Relaxed structures from a DFT study of Al on W's site in free-standing monolayer 2H-WS2

They can include metastable forms and reference structures, such as a clean host or a free molecule. Learned potentials proposed many of the starting structures, and made any amorphous part.

A slab (AlS72W35, charge +2, net moment 1 μB), relaxed in r2SCAN+rVV10:
108
Lattice="19.0199 0 0 -9.5099 16.4717 0 0 0 19" pbc="T T F"
S 3.181 1.836 7.941
S 6.352 1.835 7.935
S 9.512 1.834 7.932
S 12.68 1.835 7.934
S -1.587 4.622 7.923
S 1.6 4.609 7.929
S 4.766 4.583 7.934
S 7.932 4.579 7.934
S 11.097 4.576 7.936
S 14.262 4.573 7.933
S -3.173 7.326 7.936
S 0.002 7.335 7.934
S 3.176 7.328 7.932
S 6.345 7.319 7.932
S 9.512 7.321 7.937
S 12.679 7.32 7.93
S -4.752 10.059 7.936
S -1.583 10.067 7.931
S 1.581 10.063 7.932
S 4.747 10.054 7.935
S 7.93 10.062 7.935
S 11.091 10.064 7.934
S -6.3 12.785 7.923
S -3.157 12.805 7.935
S -0.004 12.808 7.932
S 3.15 12.799 7.935
S 6.291 12.771 7.919
S 4.696 15.533 7.919
S -4.719 15.551 7.929
S -1.575 15.557 7.932
S 1.571 15.555 7.935
S 15.875 1.81 7.955
S -0.001 1.866 7.965
S 9.506 12.843 7.956
S -7.895 15.535 7.966
S 7.863 15.519 7.971
Al 0.021 0.01 9.498
W 6.359 0.003 9.5
W 9.508 0.006 9.5
W 12.663 0.004 9.5
W 7.933 2.75 9.5
W 11.094 2.743 9.499
W 14.273 2.741 9.499
W -1.579 2.836 9.5
W 1.615 2.804 9.5
W 4.768 2.752 9.5
W 0.004 5.507 9.499
W 3.183 5.505 9.5
W 6.349 5.494 9.5
W 9.513 5.492 9.5
W 12.682 5.495 9.499
W 15.841 5.493 9.499
W -1.585 8.244 9.499
W 1.588 8.24 9.5
W 4.759 8.23 9.5
W 7.923 8.235 9.5
W 11.101 8.234 9.5
W 14.26 8.232 9.499
W -3.163 10.976 9.5
W -0.001 10.98 9.5
W 3.16 10.972 9.5
W 6.336 10.963 9.5
W 9.51 10.989 9.5
W 12.678 10.971 9.5
W -7.842 13.684 9.5
W -4.739 13.721 9.5
W -1.579 13.727 9.5
W 1.572 13.722 9.5
W 4.734 13.713 9.5
W 7.828 13.665 9.5
W 6.24 16.418 9.499
W -6.273 16.468 9.5
S 15.875 1.81 11.044
S -0.002 1.866 11.034
S 9.505 12.843 11.045
S -7.894 15.536 11.034
S 7.864 15.52 11.027
S 3.181 1.836 11.059
S 6.352 1.835 11.066
S 9.512 1.834 11.068
S 12.68 1.835 11.065
S -1.587 4.622 11.076
S 1.599 4.609 11.071
S 4.766 4.583 11.066
S 7.932 4.579 11.066
S 11.097 4.576 11.063
S 14.262 4.573 11.065
S -3.173 7.326 11.063
S 0.001 7.335 11.065
S 3.175 7.328 11.068
S 6.345 7.319 11.068
S 9.512 7.321 11.063
S 12.68 7.32 11.069
S -4.751 10.059 11.063
S -1.583 10.066 11.068
S 1.58 10.063 11.067
S 4.747 10.054 11.065
S 7.93 10.062 11.066
S 11.091 10.063 11.066
S -6.3 12.785 11.077
S -3.157 12.805 11.065
S -0.004 12.808 11.067
S 3.15 12.799 11.065
S 6.29 12.771 11.081
S 4.697 15.533 11.08
S -4.718 15.551 11.071
S -1.575 15.557 11.068
S 1.571 15.555 11.064

A slab (AlS72W35, net moment 1 μB), relaxed in r2SCAN+rVV10:
108
Lattice="19.0199 0 0 -9.5099 16.4717 0 0 0 19" pbc="T T F"
S 3.167 1.824 7.949
S 6.346 1.831 7.937
S 9.512 1.83 7.936
S 12.677 1.83 7.937
S 15.855 1.826 7.948
S -1.589 4.609 7.927
S 1.593 4.613 7.924
S 4.76 4.578 7.936
S 7.928 4.575 7.937
S 11.095 4.575 7.937
S 14.263 4.577 7.937
S -3.171 7.327 7.935
S 0.001 7.334 7.935
S 3.174 7.329 7.935
S 6.342 7.319 7.936
S 9.511 7.319 7.937
S 12.68 7.319 7.936
S -4.748 10.058 7.935
S -1.581 10.066 7.934
S 1.584 10.066 7.935
S 4.75 10.059 7.936
S 7.925 10.061 7.937
S 11.096 10.061 7.938
S -6.308 12.787 7.927
S -3.156 12.803 7.937
S 0.002 12.808 7.935
S 3.159 12.803 7.937
S 6.311 12.786 7.927
S -4.717 15.541 7.926
S 4.723 15.542 7.93
S -1.574 15.553 7.936
S 1.579 15.553 7.936
S 0.005 1.86 7.968
S 9.513 12.817 7.951
S -7.891 15.537 7.967
S 7.901 15.538 7.971
W 9.512 0 9.5
W 4.76 2.748 9.5
W 7.929 2.744 9.5
W 11.094 2.744 9.5
W 14.262 2.746 9.5
W -1.601 2.808 9.499
W 1.599 2.816 9.499
W -3.173 5.502 9.499
W 0.003 5.508 9.499
W 3.176 5.503 9.499
W 6.342 5.491 9.499
W 9.511 5.489 9.5
W 12.68 5.491 9.5
W -4.755 8.234 9.5
W -1.585 8.241 9.499
W 1.587 8.242 9.499
W 4.757 8.234 9.5
W 7.925 8.233 9.5
W 11.098 8.232 9.5
W -6.329 10.97 9.5
W -3.163 10.975 9.5
W 0.001 10.98 9.5
W 3.165 10.975 9.501
W 6.332 10.968 9.501
W 9.51 10.975 9.501
W -7.869 13.674 9.501
W -4.738 13.717 9.501
W -1.576 13.723 9.5
W 1.58 13.722 9.501
W 4.74 13.715 9.501
W 7.871 13.68 9.503
W -6.267 16.449 9.501
Al -9.502 16.466 9.499
W -3.155 16.467 9.5
W 3.157 16.468 9.501
W 6.277 16.453 9.502
S 3.167 1.825 11.05
S 0.004 1.86 11.03
S -7.891 15.537 11.035
S 7.901 15.538 11.034
S 6.345 1.831 11.063
S 9.512 1.831 11.064
S 12.677 1.831 11.064
S 15.855 1.828 11.054
S -1.589 4.61 11.071
S 1.592 4.613 11.074
S 4.759 4.578 11.063
S 7.927 4.575 11.062
S 11.095 4.575 11.062
S 14.263 4.578 11.063
S -3.171 7.327 11.064
S 0.001 7.333 11.063
S 3.173 7.328 11.064
S 6.342 7.319 11.063
S 9.511 7.318 11.062
S 12.68 7.319 11.064
S -4.747 10.058 11.064
S -1.582 10.065 11.065
S 1.583 10.066 11.065
S 4.75 10.058 11.065
S 7.925 10.06 11.064
S 11.097 10.061 11.063
S -6.308 12.786 11.075
S -3.156 12.803 11.064
S 0.001 12.807 11.066
S 3.158 12.802 11.065
S 6.31 12.785 11.076
S 9.513 12.816 11.053
S -4.717 15.541 11.075
S 4.722 15.542 11.074
S -1.575 15.553 11.065
S 1.578 15.553 11.065

A slab (AlS72W35, net moment 3 μB), relaxed in r2SCAN+rVV10:
108
Lattice="19.0199 0 0 -9.5099 16.4717 0 0 0 19" pbc="T T F"
S 3.164 1.826 7.949
S 6.343 1.83 7.936
S 9.509 1.83 7.935
S 12.675 1.83 7.937
S -1.592 4.611 7.924
S 1.589 4.611 7.924
S 4.757 4.577 7.936
S 7.925 4.574 7.937
S 11.093 4.575 7.937
S 14.26 4.577 7.936
S -3.174 7.327 7.935
S -0.001 7.333 7.936
S 3.171 7.328 7.935
S 6.339 7.319 7.935
S 9.508 7.318 7.937
S 12.677 7.319 7.935
S -4.751 10.059 7.935
S -1.584 10.066 7.934
S 1.581 10.066 7.934
S 4.748 10.059 7.935
S 7.922 10.061 7.937
S 11.094 10.061 7.937
S -6.312 12.787 7.925
S -3.16 12.804 7.937
S -0.002 12.807 7.934
S 3.157 12.803 7.937
S 6.31 12.788 7.925
S -4.722 15.541 7.924
S 4.719 15.541 7.925
S -1.578 15.553 7.936
S 1.575 15.553 7.936
S 15.854 1.825 7.95
S -0.001 1.856 7.968
S 9.508 12.817 7.95
S -7.901 15.54 7.966
S 7.899 15.542 7.969
W 9.508 0 9.5
W 4.758 2.747 9.499
W 7.926 2.744 9.499
W 11.091 2.744 9.499
W 14.259 2.747 9.5
W -1.602 2.816 9.5
W 1.599 2.816 9.5
W -3.175 5.502 9.499
W -0.001 5.505 9.499
W 3.172 5.502 9.499
W 6.34 5.491 9.499
W 9.508 5.489 9.499
W 12.677 5.492 9.499
W -1.588 8.242 9.499
W 1.585 8.242 9.499
W 4.754 8.234 9.499
W 7.922 8.233 9.499
W 11.095 8.233 9.499
W 14.262 8.234 9.499
W -6.332 10.97 9.5
W -3.166 10.975 9.499
W -0.002 10.98 9.499
W 3.163 10.975 9.5
W 6.329 10.97 9.5
W 9.508 10.975 9.5
W -7.871 13.676 9.5
W -4.743 13.717 9.5
W -1.579 13.723 9.5
W 1.576 13.722 9.5
W 4.74 13.717 9.501
W 7.869 13.676 9.502
W -6.271 16.447 9.5
W 6.268 16.447 9.501
W -3.159 16.467 9.5
W 3.155 16.467 9.5
Al 9.508 16.47 9.499
S 3.164 1.826 11.05
S -0.002 1.857 11.032
S -7.901 15.541 11.033
S 7.899 15.541 11.034
S 6.343 1.83 11.063
S 9.509 1.83 11.063
S 12.674 1.83 11.063
S 15.853 1.826 11.051
S -1.592 4.611 11.075
S 1.589 4.611 11.074
S 4.757 4.577 11.062
S 7.924 4.575 11.061
S 11.093 4.575 11.061
S 14.26 4.578 11.063
S -3.174 7.328 11.063
S -0.002 7.333 11.062
S 3.171 7.327 11.063
S 6.339 7.319 11.063
S 9.508 7.318 11.061
S 12.677 7.319 11.063
S -4.75 10.058 11.063
S -1.584 10.066 11.064
S 1.581 10.066 11.065
S 4.747 10.058 11.064
S 7.922 10.06 11.063
S 11.095 10.06 11.063
S -6.312 12.787 11.076
S -3.16 12.803 11.063
S -0.002 12.807 11.065
S 3.156 12.803 11.063
S 6.309 12.787 11.076
S 9.509 12.816 11.051
S -4.722 15.541 11.076
S 4.718 15.541 11.076
S -1.578 15.553 11.064
S 1.575 15.553 11.064

A slab (AlS72W35, charge +1, net moment 2 μB), relaxed in r2SCAN+rVV10:
108
Lattice="19.0199 0 0 -9.5099 16.4717 0 0 0 19" pbc="T T F"
S 3.175 1.832 7.946
S 6.349 1.833 7.937
S 9.514 1.831 7.934
S 12.687 1.831 7.935
S -1.584 4.63 7.922
S 1.601 4.621 7.926
S 4.765 4.582 7.936
S 7.932 4.575 7.937
S 11.1 4.572 7.939
S 14.268 4.569 7.935
S -3.173 7.33 7.937
S 0.003 7.341 7.935
S 3.176 7.332 7.934
S 6.345 7.318 7.936
S 9.514 7.315 7.936
S 12.681 7.317 7.934
S -4.752 10.061 7.935
S -1.586 10.07 7.934
S 1.582 10.068 7.934
S 4.748 10.055 7.934
S 7.924 10.054 7.936
S 11.096 10.057 7.937
S -6.32 12.793 7.93
S -3.164 12.808 7.938
S -0.004 12.81 7.934
S 3.154 12.799 7.935
S 6.308 12.774 7.925
S 9.511 12.805 7.946
S -4.729 15.549 7.93
S 4.707 15.528 7.922
S -1.58 15.557 7.936
S 1.576 15.554 7.938
S 15.889 1.808 7.96
S 0.006 1.885 7.97
S -7.914 15.55 7.962
S 7.88 15.524 7.969
W 6.351 0 9.501
W 9.508 0.003 9.5
W 12.671 0.001 9.5
W 7.934 2.746 9.501
W 11.099 2.739 9.5
W 14.279 2.737 9.5
W -1.569 2.848 9.501
W 1.614 2.823 9.501
W 4.765 2.752 9.501
W -3.175 5.497 9.5
W 0.006 5.515 9.5
W 3.183 5.51 9.501
W 6.347 5.491 9.501
W 9.515 5.488 9.501
W 12.687 5.49 9.5
W -1.585 8.247 9.5
W 1.589 8.244 9.5
W 4.758 8.234 9.501
W 7.928 8.229 9.501
W 11.099 8.228 9.5
W 14.261 8.235 9.5
W -6.335 10.972 9.501
W -3.168 10.978 9.5
W -0.003 10.982 9.5
W 3.165 10.973 9.5
W 6.33 10.96 9.5
W 9.509 10.969 9.501
W -7.889 13.678 9.501
W -4.748 13.722 9.501
W -1.581 13.726 9.501
W 1.575 13.72 9.5
W 4.737 13.709 9.5
W 7.872 13.663 9.5
W 6.26 16.406 9.499
Al -9.489 16.459 9.498
W -6.28 16.464 9.501
S 15.889 1.808 11.04
S 0.005 1.885 11.03
S 7.881 15.525 11.029
S -7.914 15.551 11.039
S 3.175 1.833 11.056
S 6.349 1.834 11.065
S 9.515 1.831 11.067
S 12.687 1.831 11.065
S -1.585 4.631 11.078
S 1.601 4.621 11.076
S 4.764 4.582 11.066
S 7.932 4.575 11.065
S 11.101 4.572 11.062
S 14.268 4.568 11.064
S -3.173 7.329 11.063
S 0.002 7.341 11.065
S 3.176 7.332 11.068
S 6.345 7.318 11.066
S 9.514 7.315 11.065
S 12.682 7.316 11.067
S -4.752 10.061 11.066
S -1.585 10.07 11.067
S 1.582 10.068 11.066
S 4.748 10.055 11.067
S 7.924 10.054 11.066
S 11.096 10.056 11.064
S -6.32 12.793 11.072
S -3.163 12.807 11.064
S -0.004 12.809 11.067
S 3.154 12.799 11.065
S 6.308 12.775 11.075
S 9.51 12.806 11.056
S -4.729 15.548 11.073
S 4.708 15.529 11.078
S -1.579 15.556 11.066
S 1.576 15.554 11.063

A slab (AlS72W35, charge +1), relaxed in r2SCAN+rVV10:
108
Lattice="19.0199 0 0 -9.5099 16.4717 0 0 0 19" pbc="T T F"
S 3.186 1.838 7.932
S 6.35 1.834 7.94
S 9.51 1.835 7.937
S 12.682 1.837 7.939
S -1.589 4.624 7.927
S 1.596 4.595 7.943
S 4.763 4.582 7.939
S 7.931 4.579 7.939
S 11.096 4.577 7.939
S 14.263 4.578 7.934
S -3.171 7.329 7.938
S 0.003 7.337 7.934
S 3.174 7.325 7.936
S 6.345 7.319 7.937
S 9.512 7.322 7.94
S 12.681 7.321 7.936
S -4.748 10.06 7.939
S -1.58 10.068 7.936
S 1.583 10.064 7.936
S 4.748 10.053 7.937
S 7.933 10.065 7.94
S 11.096 10.065 7.935
S -6.295 12.781 7.927
S -3.153 12.805 7.936
S -0.002 12.81 7.936
S 3.151 12.8 7.937
S 6.292 12.773 7.919
S 4.7 15.535 7.921
S -4.731 15.555 7.944
S -1.578 15.557 7.936
S 1.571 15.556 7.937
S 15.867 1.806 7.954
S -0.015 1.865 7.97
S 9.5 12.844 7.959
S -7.898 15.521 7.971
S 7.864 15.518 7.968
Al 0.024 0.012 9.504
W 3.209 0.023 9.503
W 6.358 0.001 9.504
W 9.508 0.005 9.503
W 12.663 0 9.5
W 7.931 2.75 9.504
W 11.094 2.745 9.502
W 14.275 2.75 9.5
W -1.567 2.827 9.5
W 1.62 2.764 9.502
W 4.763 2.75 9.504
W -0.001 5.515 9.501
W 3.181 5.504 9.503
W 6.347 5.493 9.504
W 9.513 5.493 9.503
W 12.682 5.493 9.502
W 15.84 5.499 9.501
W -4.755 8.235 9.502
W -1.582 8.244 9.502
W 1.588 8.239 9.502
W 4.758 8.23 9.503
W 7.924 8.235 9.503
W 11.099 8.237 9.503
W -3.16 10.979 9.503
W 0.002 10.981 9.502
W 3.163 10.972 9.502
W 6.333 10.967 9.501
W 9.518 10.989 9.502
W 12.683 10.968 9.503
W -7.834 13.699 9.502
W -4.733 13.712 9.503
W -1.579 13.727 9.503
W 1.574 13.724 9.502
W 4.736 13.715 9.5
W 7.831 13.663 9.499
W 6.241 16.432 9.498
S 15.868 1.805 11.043
S -0.016 1.866 11.033
S 9.498 12.845 11.042
S -7.897 15.521 11.035
S 7.864 15.519 11.03
S 3.185 1.838 11.074
S 6.35 1.834 11.068
S 9.512 1.835 11.069
S 12.683 1.837 11.062
S -1.589 4.623 11.074
S 1.595 4.595 11.061
S 4.763 4.583 11.068
S 7.931 4.579 11.069
S 11.097 4.576 11.065
S 14.264 4.577 11.068
S -3.171 7.328 11.065
S 0.003 7.337 11.069
S 3.174 7.326 11.069
S 6.344 7.32 11.069
S 9.512 7.322 11.066
S 12.681 7.321 11.068
S -4.748 10.06 11.066
S -1.58 10.067 11.069
S 1.583 10.064 11.068
S 4.748 10.054 11.066
S 7.932 10.066 11.064
S 11.095 10.065 11.069
S -6.296 12.781 11.079
S -3.153 12.805 11.07
S -0.001 12.81 11.069
S 3.153 12.801 11.065
S 6.292 12.775 11.081
S 4.703 15.536 11.078
S -4.731 15.555 11.063
S -1.577 15.557 11.07
S 1.573 15.556 11.067

A slab (AlS72W35, charge +1, net moment 2 μB), relaxed in HSE06:
108
Lattice="18.9535 0 0 -9.4768 16.4142 0 0 0 19" pbc="T T F"
S 6.327 1.827 7.942
S 9.48 1.825 7.939
S 12.642 1.825 7.94
S -1.579 4.62 7.923
S 1.595 4.608 7.929
S 4.748 4.567 7.941
S 7.904 4.559 7.941
S 11.061 4.557 7.943
S 14.217 4.553 7.94
S -3.163 7.306 7.942
S 0.002 7.317 7.94
S 3.164 7.308 7.938
S 6.322 7.292 7.94
S 9.48 7.29 7.941
S 12.637 7.292 7.938
S -4.737 10.027 7.94
S -1.581 10.036 7.938
S 1.574 10.034 7.939
S 4.73 10.019 7.938
S 7.895 10.019 7.94
S 11.058 10.021 7.941
S -6.298 12.749 7.933
S 6.283 12.728 7.928
S -3.154 12.764 7.942
S -0.006 12.766 7.938
S 3.14 12.754 7.939
S -4.713 15.494 7.932
S -1.576 15.503 7.94
S 1.568 15.501 7.942
S 4.686 15.472 7.923
S 3.165 1.826 7.952
S 15.836 1.801 7.968
S 0.004 1.886 7.976
S 9.477 12.759 7.951
S -7.887 15.496 7.967
S 7.845 15.467 7.974
W 6.327 0 9.501
W 9.474 0.004 9.5
W 12.626 0 9.5
W 4.749 2.744 9.501
W 7.906 2.736 9.501
W 11.06 2.73 9.5
W 14.226 2.73 9.5
W -1.561 2.85 9.501
W 1.611 2.819 9.501
W -3.163 5.48 9.5
W 0.004 5.498 9.5
W 3.171 5.493 9.501
W 6.325 5.473 9.501
W 9.481 5.469 9.5
W 12.643 5.471 9.5
W -1.58 8.22 9.5
W 1.583 8.217 9.5
W 4.741 8.205 9.5
W 7.899 8.2 9.5
W 11.06 8.199 9.5
W 14.21 8.208 9.5
W -6.313 10.935 9.501
W -3.158 10.941 9.501
W -0.004 10.945 9.5
W 3.152 10.935 9.5
W 6.305 10.922 9.5
W 9.475 10.929 9.501
W -7.859 13.629 9.501
W 7.841 13.609 9.5
W -4.733 13.676 9.501
W -1.577 13.679 9.501
W 1.568 13.673 9.5
W 4.717 13.661 9.5
W 6.228 16.341 9.499
Al -9.458 16.403 9.499
W -6.256 16.405 9.502
S 15.835 1.8 11.032
S 0.004 1.887 11.026
S 9.476 12.76 11.05
S -7.888 15.497 11.034
S 7.845 15.468 11.024
S 3.165 1.827 11.05
S 6.327 1.828 11.06
S 9.481 1.825 11.062
S 12.642 1.825 11.06
S -1.579 4.62 11.077
S 1.595 4.609 11.072
S 4.748 4.567 11.061
S 7.904 4.559 11.06
S 11.061 4.557 11.057
S 14.217 4.553 11.06
S -3.163 7.306 11.058
S 0.002 7.318 11.061
S 3.164 7.308 11.063
S 6.322 7.293 11.061
S 9.48 7.29 11.06
S 12.637 7.291 11.062
S -4.736 10.027 11.061
S -1.581 10.036 11.063
S 1.575 10.034 11.062
S 4.73 10.02 11.063
S 7.895 10.019 11.061
S 11.057 10.021 11.06
S -6.298 12.748 11.07
S 6.283 12.729 11.072
S -3.154 12.764 11.059
S -0.005 12.765 11.062
S 3.141 12.754 11.06
S -4.713 15.494 11.07
S -1.575 15.503 11.061
S 1.569 15.501 11.058
S 4.686 15.472 11.077

A slab (AlS72W35, charge +1), relaxed in HSE06:
108
Lattice="18.9535 0 0 -9.4768 16.4142 0 0 0 19" pbc="T T F"
S 3.184 1.837 7.928
S 6.331 1.828 7.941
S 9.478 1.828 7.939
S 12.638 1.829 7.943
S -1.582 4.607 7.929
S 1.593 4.575 7.945
S 4.749 4.569 7.941
S 7.905 4.564 7.939
S 11.058 4.56 7.942
S 14.214 4.559 7.937
S -3.161 7.301 7.942
S 0.003 7.308 7.938
S 3.161 7.298 7.937
S 6.322 7.295 7.939
S 9.479 7.297 7.942
S 12.636 7.295 7.939
S -4.734 10.025 7.942
S -1.578 10.031 7.938
S 1.574 10.027 7.938
S 4.728 10.016 7.94
S 7.903 10.031 7.942
S 11.054 10.031 7.938
S -6.273 12.738 7.926
S 6.26 12.724 7.921
S -3.145 12.762 7.938
S -0.006 12.763 7.938
S 3.134 12.752 7.94
S -4.718 15.506 7.945
S -1.575 15.503 7.937
S 1.562 15.501 7.94
S 4.676 15.475 7.923
S 15.817 1.795 7.963
S -0.012 1.862 7.97
S 9.464 12.806 7.967
S -7.867 15.468 7.969
S 7.82 15.455 7.975
Al 0.052 0.027 9.499
W 3.197 0.038 9.5
W 6.335 0.001 9.5
W 9.472 0.004 9.5
W 1.627 2.748 9.5
W 4.751 2.744 9.5
W 7.905 2.742 9.5
W 11.056 2.735 9.5
W 14.224 2.739 9.5
W -1.555 2.821 9.5
W 0 5.492 9.5
W 3.169 5.485 9.5
W 6.327 5.475 9.5
W 9.481 5.474 9.5
W 12.639 5.473 9.5
W 15.786 5.476 9.5
W -1.577 8.213 9.5
W 1.581 8.209 9.5
W 4.739 8.2 9.5
W 7.897 8.208 9.5
W 11.06 8.21 9.5
W 14.214 8.205 9.5
W -3.152 10.941 9.5
W -0.002 10.941 9.5
W 3.148 10.931 9.5
W 6.306 10.927 9.5
W 9.482 10.949 9.5
W 12.636 10.933 9.5
W 7.787 13.612 9.5
W -7.801 13.653 9.5
W -4.72 13.667 9.5
W -1.576 13.679 9.5
W 1.564 13.675 9.5
W 4.711 13.662 9.5
W 3.139 16.412 9.5
W 6.209 16.362 9.5
S 15.817 1.795 11.037
S -0.013 1.862 11.029
S 9.464 12.806 11.033
S -7.867 15.468 11.03
S 7.82 15.455 11.025
S 3.184 1.837 11.071
S 6.331 1.828 11.059
S 9.479 1.828 11.061
S 12.638 1.829 11.057
S -1.582 4.607 11.071
S 1.593 4.575 11.055
S 4.748 4.569 11.06
S 7.905 4.564 11.061
S 11.058 4.56 11.058
S 14.214 4.559 11.063
S -3.161 7.301 11.058
S 0.003 7.308 11.062
S 3.161 7.298 11.063
S 6.322 7.295 11.061
S 9.479 7.297 11.058
S 12.636 7.295 11.061
S -4.734 10.025 11.058
S -1.578 10.031 11.062
S 1.574 10.027 11.062
S 4.728 10.016 11.06
S 7.903 10.031 11.058
S 11.054 10.032 11.062
S -6.274 12.738 11.073
S 6.26 12.724 11.079
S -3.145 12.762 11.062
S -0.006 12.763 11.062
S 3.134 12.752 11.06
S -4.718 15.506 11.055
S -1.575 15.503 11.063
S 1.562 15.501 11.061
S 4.676 15.476 11.077

A slab (AlS72W35, charge +1), relaxed in HSE06:
108
Lattice="18.9535 0 0 -9.4768 16.4142 0 0 0 19" pbc="T T F"
S 3.165 1.83 7.949
S 6.328 1.826 7.94
S 9.481 1.824 7.938
S 12.642 1.825 7.94
S -1.58 4.623 7.921
S 1.594 4.606 7.93
S 4.748 4.566 7.94
S 7.904 4.559 7.94
S 11.061 4.557 7.943
S 14.217 4.553 7.94
S -3.163 7.306 7.942
S 0.003 7.317 7.939
S 3.165 7.307 7.937
S 6.323 7.292 7.939
S 9.48 7.289 7.94
S 12.637 7.291 7.938
S -4.736 10.027 7.939
S -1.581 10.036 7.938
S 1.575 10.033 7.938
S 4.731 10.019 7.937
S 7.896 10.019 7.94
S 11.059 10.021 7.94
S -6.298 12.748 7.933
S 6.284 12.73 7.93
S -3.153 12.763 7.941
S -0.005 12.765 7.938
S 3.141 12.753 7.94
S 9.475 12.759 7.949
S -4.713 15.494 7.933
S -1.575 15.502 7.939
S 1.568 15.5 7.942
S 4.683 15.471 7.921
S 15.837 1.799 7.97
S -0.001 1.889 7.974
S -7.889 15.497 7.969
S 7.84 15.47 7.974
W 6.329 0.001 9.5
W 9.474 0.003 9.5
W 12.626 -0.001 9.5
W 4.75 2.741 9.5
W 7.906 2.736 9.5
W 11.06 2.73 9.5
W 14.225 2.73 9.5
W 1.616 2.814 9.5
W -1.56 2.855 9.5
W -3.163 5.48 9.5
W 0.003 5.498 9.5
W 3.17 5.492 9.5
W 6.325 5.473 9.5
W 9.481 5.469 9.5
W 12.642 5.47 9.5
W -1.58 8.22 9.5
W 1.584 8.217 9.5
W 4.742 8.205 9.5
W 7.9 8.2 9.5
W 11.06 8.199 9.5
W 14.211 8.208 9.5
W -6.313 10.933 9.5
W -3.157 10.941 9.5
W -0.003 10.945 9.5
W 3.153 10.934 9.5
W 6.306 10.922 9.5
W 9.478 10.93 9.5
W -7.862 13.635 9.5
W 7.847 13.608 9.5
W -4.73 13.674 9.5
W -1.577 13.678 9.5
W 1.568 13.673 9.5
W 4.717 13.662 9.5
W 6.224 16.338 9.5
Al -9.466 16.408 9.5
W -6.262 16.405 9.5
S 15.837 1.799 11.03
S -0.001 1.889 11.026
S -7.889 15.497 11.031
S 7.841 15.471 11.025
S 3.165 1.829 11.051
S 6.328 1.826 11.06
S 9.481 1.824 11.061
S 12.642 1.825 11.06
S -1.58 4.623 11.079
S 1.594 4.606 11.07
S 4.748 4.566 11.059
S 7.904 4.559 11.06
S 11.061 4.557 11.057
S 14.217 4.553 11.06
S -3.163 7.306 11.058
S 0.002 7.317 11.06
S 3.165 7.307 11.062
S 6.323 7.292 11.061
S 9.48 7.289 11.06
S 12.637 7.291 11.061
S -4.736 10.027 11.061
S -1.581 10.036 11.062
S 1.575 10.033 11.061
S 4.731 10.019 11.062
S 7.896 10.019 11.059
S 11.059 10.021 11.06
S -6.298 12.748 11.067
S 6.285 12.73 11.07
S -3.153 12.763 11.059
S -0.005 12.765 11.062
S 3.141 12.753 11.06
S 9.474 12.759 11.05
S -4.713 15.495 11.066
S -1.575 15.502 11.061
S 1.568 15.5 11.058
S 4.683 15.471 11.079

A slab (AlS72W35, net moment 3 μB), relaxed in HSE06:
108
Lattice="18.9535 0 0 -9.4768 16.4142 0 0 0 19" pbc="T T F"
S 6.322 1.824 7.941
S 9.477 1.825 7.94
S 12.631 1.824 7.941
S -1.585 4.599 7.928
S 1.585 4.599 7.928
S 4.742 4.563 7.941
S 7.898 4.56 7.942
S 11.055 4.56 7.942
S 14.212 4.563 7.941
S -3.161 7.304 7.94
S 0 7.309 7.941
S 3.161 7.304 7.94
S 6.319 7.294 7.94
S 9.477 7.294 7.942
S 12.634 7.295 7.94
S -4.732 10.024 7.94
S -1.577 10.032 7.939
S 1.577 10.032 7.939
S 4.732 10.024 7.94
S 7.896 10.026 7.942
S 11.057 10.026 7.942
S -6.286 12.742 7.929
S 6.286 12.742 7.928
S -3.147 12.759 7.941
S 0 12.763 7.939
S 3.146 12.759 7.941
S -4.702 15.487 7.928
S -1.571 15.5 7.94
S 1.57 15.5 7.94
S 4.701 15.487 7.928
S 3.155 1.82 7.956
S 15.799 1.821 7.956
S 0 1.856 7.973
S 9.477 12.772 7.957
S -7.868 15.485 7.973
S 7.868 15.485 7.973
Al 0 -0.001 9.499
W 9.477 0.001 9.5
W 4.744 2.739 9.5
W 7.9 2.735 9.5
W 11.053 2.735 9.5
W 14.209 2.739 9.5
W -1.595 2.812 9.5
W 1.596 2.812 9.5
W -3.163 5.485 9.5
W 0 5.489 9.499
W 3.162 5.485 9.499
W 6.319 5.473 9.5
W 9.477 5.471 9.5
W 12.634 5.474 9.5
W -4.739 8.206 9.5
W -1.581 8.215 9.5
W 1.581 8.215 9.5
W 4.739 8.206 9.5
W 7.896 8.205 9.5
W 11.058 8.205 9.5
W -6.308 10.933 9.5
W -3.153 10.937 9.5
W 0 10.942 9.5
W 3.153 10.937 9.5
W 6.307 10.932 9.5
W 9.477 10.936 9.5
W -7.839 13.626 9.501
W 7.839 13.626 9.5
W -4.723 13.669 9.5
W -1.572 13.675 9.5
W 1.572 13.675 9.5
W 4.723 13.669 9.5
W -6.244 16.389 9.5
W -3.145 16.41 9.5
W 3.145 16.41 9.5
W 6.243 16.389 9.5
S 3.154 1.821 11.044
S 15.799 1.821 11.043
S 0 1.856 11.026
S 9.477 12.772 11.044
S -7.868 15.485 11.027
S 7.869 15.485 11.027
S 6.322 1.825 11.058
S 9.477 1.825 11.059
S 12.631 1.824 11.058
S -1.585 4.599 11.071
S 1.585 4.599 11.071
S 4.741 4.563 11.058
S 7.898 4.56 11.058
S 11.055 4.56 11.057
S 14.212 4.563 11.058
S -3.161 7.304 11.059
S 0 7.309 11.058
S 3.161 7.304 11.059
S 6.319 7.294 11.059
S 9.477 7.294 11.058
S 12.635 7.294 11.059
S -4.732 10.024 11.06
S -1.577 10.032 11.061
S 1.577 10.032 11.061
S 4.732 10.024 11.06
S 7.896 10.026 11.059
S 11.058 10.026 11.059
S -6.286 12.742 11.072
S 6.286 12.742 11.072
S -3.146 12.759 11.059
S 0 12.763 11.061
S 3.146 12.759 11.058
S -4.702 15.487 11.072
S -1.571 15.5 11.06
S 1.57 15.5 11.06
S 4.701 15.487 11.072
